Relaxed crystal structures

Rb2Mn4AuAs3 (P4/mmm), relaxed in r2SCAN+rVV10:
{"group": "P4/mmm", "cell": {"a": 4.162, "c": 14.139}, "sites": [["Rb", "2g", 0, 0, 0.3588], ["Mn", "4i", 0, 0.5, 0.1102], ["As", "1a", 0, 0, 0], ["As", "2h", 0.5, 0.5, 0.2092], ["Au", "1d", 0.5, 0.5, 0.5]]}

RbFeZnAs2 (I-4m2), relaxed in r2SCAN+rVV10:
{"group": "I-4m2", "cell": {"a": 4.032, "c": 14.281}, "sites": [["Rb", "2a", 0, 0, 0], ["Fe", "2c", 0, 0.5, 0.25], ["Zn", "2d", 0, 0.5, 0.75], ["As", "4e", 0, 0, 0.3503]]}

RbFeZnAs2 (I-4m2), relaxed in r2SCANh:
{"group": "I-4m2", "cell": {"a": 4.07, "c": 14.51}, "sites": [["Rb", "2a", 0, 0, 0], ["Fe", "2c", 0, 0.5, 0.25], ["Zn", "2d", 0, 0.5, 0.75], ["As", "4e", 0, 0, 0.3486]]}

RbFeZnAs2 (P42/mmc), relaxed in r2SCAN+rVV10:
{"group": "P4_2/mmc", "cell": {"a": 4.031, "c": 14.276}, "sites": [["Rb", "2c", 0, 0.5, 0], ["Fe", "2e", 0, 0, 0.25], ["Zn", "2f", 0.5, 0.5, 0.25], ["As", "4i", 0, 0.5, 0.3504]]}

RbFeBeAs2 (P42/mmc), relaxed in r2SCAN+rVV10:
{"group": "P4_2/mmc", "cell": {"a": 3.883, "c": 14.31}, "sites": [["Rb", "2c", 0, 0.5, 0], ["Fe", "2e", 0, 0, 0.25], ["Be", "2f", 0.5, 0.5, 0.25], ["As", "4i", 0, 0.5, 0.3456]]}

RbFeBeAs2 (Cmme), relaxed in r2SCAN+rVV10:
{"group": "Cmme", "cell": {"a": 14.306, "b": 5.532, "c": 5.442}, "sites": [["Rb", "4g", 0, 0.25, 0.2459], ["Fe", "4a", 0.25, 0, 0], ["Be", "4b", 0.25, 0, 0.5], ["As", "8n", 0.344, 0.25, 0.2583]]}

RbCoAlAs2 (P42/mmc), relaxed in r2SCAN+rVV10:
{"group": "P4_2/mmc", "cell": {"a": 3.968, "c": 14.649}, "sites": [["Rb", "2c", 0, 0.5, 0], ["Co", "2e", 0, 0, 0.25], ["Al", "2f", 0.5, 0.5, 0.25], ["As", "4i", 0, 0.5, 0.3512]]}

RbFeZnAs2 (Cmme), relaxed in r2SCAN+rVV10:
{"group": "Cmme", "cell": {"a": 14.26, "b": 5.721, "c": 5.671}, "sites": [["Rb", "4g", 0, 0.25, 0.2602], ["Fe", "4a", 0.25, 0, 0], ["Zn", "4b", 0.25, 0, 0.5], ["As", "8n", 0.3502, 0.25, 0.2316]]}

RbFeBeAs2 (Pmmn), relaxed in r2SCAN+rVV10:
{"group": "Pmmn", "origin": 2, "cell": {"a": 3.855, "b": 14.324, "c": 7.754}, "sites": [["Rb", "2a", 0.25, 0.25, 0.3817], ["Rb", "2a", 0.25, 0.25, 0.8728], ["Fe", "4e", 0.25, -0.003, 0.1222], ["Be", "4e", 0.25, 0.0043, 0.6154], ["As", "4e", 0.25, 0.9052, 0.8636], ["As", "4e", 0.25, 0.9055, 0.3797]]}

RbFeBeAs2 (Cccm), relaxed in r2SCAN+rVV10:
{"group": "Cccm", "cell": {"a": 14.305, "b": 5.441, "c": 5.533}, "sites": [["Rb", "4f", 0.25, 0.75, 0], ["Fe", "4a", 0, 0, 0.25], ["Be", "4b", 0, 0.5, 0.25], ["As", "8l", 0.094, 0.2582, 0]]}
